Relaxed crystal structures

CdS2O7 (C2/c), relaxed in r2SCAN:
{"group": "C2/c", "cell": {"a": 7.219, "b": 8.884, "c": 11.325, "beta": 126.8}, "sites": [["Cd", "4a", 0, 0, 0], ["S", "8f", 0.2477, 0.1365, 0.3419], ["O", "4e", 0, 0.2278, 0.25], ["O", "8f", 0.4099, 0.254, 0.4324], ["O", "8f", 0.229, 0.0185, 0.423], ["O", "8f", 0.2731, 0.0793, 0.2325]]}

CdS2O6 (R-3), relaxed in r2SCAN:
{"group": "R-3", "cell": {"a": 5.219, "c": 16.603}, "sites": [["Cd", "3a", 0, 0, 0], ["S", "6c", 0, 0, 0.4347], ["O", "18f", 0.2806, 0.0206, 0.4132]]}
